Relaxed crystal structures

Ag2CdSiS4 (I-42m), relaxed in r2SCANh:
{"group": "I-42m", "cell": {"a": 5.543, "c": 11.592}, "sites": [["Ag", "4d", 0, 0.5, 0.25], ["Cd", "2a", 0, 0, 0], ["Si", "2b", 0, 0, 0.5], ["S", "8i", 0.2172, 0.2172, 0.389]]}

Ag8Cd4SnSi3S16 (I-4m2), relaxed in r2SCANh:
{"group": "I-4m2", "cell": {"a": 7.891, "c": 23.427}, "sites": [["Ag", "16j", 0.236, 0.2448, 0.3725], ["Cd", "4e", 0, 0, 0.2471], ["Cd", "4f", 0, 0.5, 0.5031], ["Sn", "2a", 0, 0, 0], ["Si", "2b", 0, 0, 0.5], ["Si", "2c", 0, 0.5, 0.25], ["Si", "2d", 0, 0.5, 0.75], ["S", "8i", 0.2192, 0, 0.5539], ["S", "8i", 0.2364, 0, 0.0641], ["S", "8i", 0.2802, 0, 0.3032], ["S", "8i", 0.2854, 0, 0.8057]]}

Ag8Cd4ZrSi3S16 (I-4m2), relaxed in r2SCANh:
{"group": "I-4m2", "cell": {"a": 7.911, "c": 23.354}, "sites": [["Ag", "16j", 0.2379, 0.2433, 0.3726], ["Cd", "4e", 0, 0, 0.2464], ["Cd", "4f", 0, 0.5, 0.5026], ["Zr", "2a", 0, 0, 0], ["Si", "2b", 0, 0, 0.5], ["Si", "2c", 0, 0.5, 0.25], ["Si", "2d", 0, 0.5, 0.75], ["S", "8i", 0.2185, 0, 0.5542], ["S", "8i", 0.2387, 0, 0.0639], ["S", "8i", 0.2796, 0, 0.3028], ["S", "8i", 0.2859, 0, 0.806]]}

Ag8Cd4Si4TeS15 (Cm), relaxed in r2SCANh:
{"group": "Cm", "cell": {"a": 24.6, "b": 7.858, "c": 7.935, "beta": 108.55}, "sites": [["Ag", "4b", 0, 0.2062, 0], ["Ag", "4b", 0.0102, 0.2513, 0.5154], ["Ag", "4b", 0.2572, 0.2459, 0.2681], ["Ag", "4b", 0.2613, 0.2475, 0.7703], ["Cd", "2a", 0.1352, 0, 0.4013], ["Cd", "2a", 0.3841, 0, 0.1445], ["Cd", "2a", 0.6373, 0, 0.8948], ["Cd", "2a", 0.8804, 0, 0.6362], ["Si", "2a", 0.1363, 0, 0.8949], ["Si", "2a", 0.3836, 0, 0.6396], ["Si", "2a", 0.6362, 0, 0.4089], ["Si", "2a", 0.8818, 0, 0.1458], ["Te", "2a", 0.5664, 0, 0.1033], ["S", "2a", 0.0796, 0, 0.6264], ["S", "2a", 0.0836, 0, 0.0628], ["S", "2a", 0.3281, 0, 0.3703], ["S", "2a", 0.3307, 0, 0.8066], ["S", "2a", 0.5805, 0, 0.5662], ["S", "2a", 0.8253, 0, 0.3013], ["S", "2a", 0.8289, 0, 0.8734], ["S", "4b", 0.1912, 0.2823, 0.4569], ["S", "4b", 0.1921, 0.2156, 0.9488], ["S", "4b", 0.4375, 0.2202, 0.6858], ["S", "4b", 0.4379, 0.2851, 0.2015]]}

Ag7Cd4AuSi4S16 (I-4), relaxed in r2SCAN:
{"group": "I-4", "cell": {"a": 7.855, "c": 23.052}, "sites": [["Ag", "2a", 0, 0, 0], ["Ag", "2b", 0, 0, 0.5], ["Ag", "2c", 0, 0.5, 0.25], ["Ag", "4e", 0, 0, 0.2496], ["Ag", "4f", 0, 0.5, 0.0009], ["Cd", "8g", 0.2492, 0.2499, 0.6254], ["Au", "2d", 0, 0.5, 0.75], ["Si", "8g", 0.2487, 0.7498, 0.6253], ["S", "8g", 0.0322, 0.2525, 0.8184], ["S", "8g", 0.0323, 0.7493, 0.569], ["S", "8g", 0.0328, 0.2495, 0.3189], ["S", "8g", 0.033, 0.7512, 0.0698]]}

Ag8Cd4GeSi3S16 (I-4m2), relaxed in r2SCANh:
{"group": "I-4m2", "cell": {"a": 7.856, "c": 23.264}, "sites": [["Ag", "16j", 0.2459, 0.2485, 0.3742], ["Cd", "4e", 0, 0, 0.2491], ["Cd", "4f", 0, 0.5, 0.5008], ["Ge", "2a", 0, 0, 0], ["Si", "2b", 0, 0, 0.5], ["Si", "2c", 0, 0.5, 0.25], ["Si", "2d", 0, 0.5, 0.75], ["S", "8i", 0.2177, 0, 0.5551], ["S", "8i", 0.224, 0, 0.0584], ["S", "8i", 0.282, 0, 0.3048], ["S", "8i", 0.2836, 0, 0.8055]]}

Ag8Cd4TiSi3S16 (I-4m2), relaxed in r2SCANh:
{"group": "I-4m2", "cell": {"a": 7.876, "c": 23.234}, "sites": [["Ag", "16j", 0.2453, 0.2455, 0.3741], ["Cd", "4e", 0, 0, 0.2477], ["Cd", "4f", 0, 0.5, 0.5016], ["Ti", "2a", 0, 0, 0], ["Si", "2b", 0, 0, 0.5], ["Si", "2c", 0, 0.5, 0.25], ["Si", "2d", 0, 0.5, 0.75], ["S", "8i", 0.2179, 0, 0.5549], ["S", "8i", 0.2282, 0, 0.0594], ["S", "8i", 0.281, 0, 0.3041], ["S", "8i", 0.2846, 0, 0.8061]]}

Ag8Cd4Si4SeS15 (Cm), relaxed in r2SCANh:
{"group": "Cm", "cell": {"a": 24.537, "b": 7.844, "c": 7.874, "beta": 108.59}, "sites": [["Ag", "4b", 0, 0.2297, 0], ["Ag", "4b", 0.0047, 0.2505, 0.507], ["Ag", "4b", 0.2533, 0.2484, 0.2583], ["Ag", "4b", 0.255, 0.249, 0.7597], ["Cd", "2a", 0.1298, 0, 0.3881], ["Cd", "2a", 0.379, 0, 0.135], ["Cd", "2a", 0.63, 0, 0.884], ["Cd", "2a", 0.8777, 0, 0.6304], ["Si", "2a", 0.1301, 0, 0.8848], ["Si", "2a", 0.3789, 0, 0.6326], ["Si", "2a", 0.63, 0, 0.3898], ["Si", "2a", 0.8782, 0, 0.1343], ["Se", "2a", 0.5687, 0, 0.104], ["S", "2a", 0.074, 0, 0.6139], ["S", "2a", 0.0759, 0, 0.0498], ["S", "2a", 0.3233, 0, 0.3614], ["S", "2a", 0.3245, 0, 0.7968], ["S", "2a", 0.5743, 0, 0.5494], ["S", "2a", 0.8223, 0, 0.2935], ["S", "2a", 0.8238, 0, 0.8617], ["S", "4b", 0.1853, 0.2827, 0.4426], ["S", "4b", 0.1855, 0.2169, 0.9391], ["S", "4b", 0.4338, 0.2183, 0.6833], ["S", "4b", 0.4339, 0.2836, 0.1904]]}

Ag7CuCd4Si4S16 (I-4), relaxed in r2SCANh:
{"group": "I-4", "cell": {"a": 7.842, "c": 22.708}, "sites": [["Ag", "2a", 0, 0, 0], ["Ag", "2b", 0, 0, 0.5], ["Ag", "2c", 0, 0.5, 0.25], ["Ag", "4e", 0, 0, 0.2452], ["Ag", "4f", 0, 0.5, 0.0046], ["Cu", "2d", 0, 0.5, 0.75], ["Cd", "8g", 0.2455, 0.2521, 0.8722], ["Si", "8g", 0.244, 0.2514, 0.6273], ["S", "8g", 0.031, 0.2535, 0.569], ["S", "8g", 0.0314, 0.7539, 0.318], ["S", "8g", 0.0341, 0.2438, 0.0729], ["S", "8g", 0.0346, 0.7314, 0.8136]]}
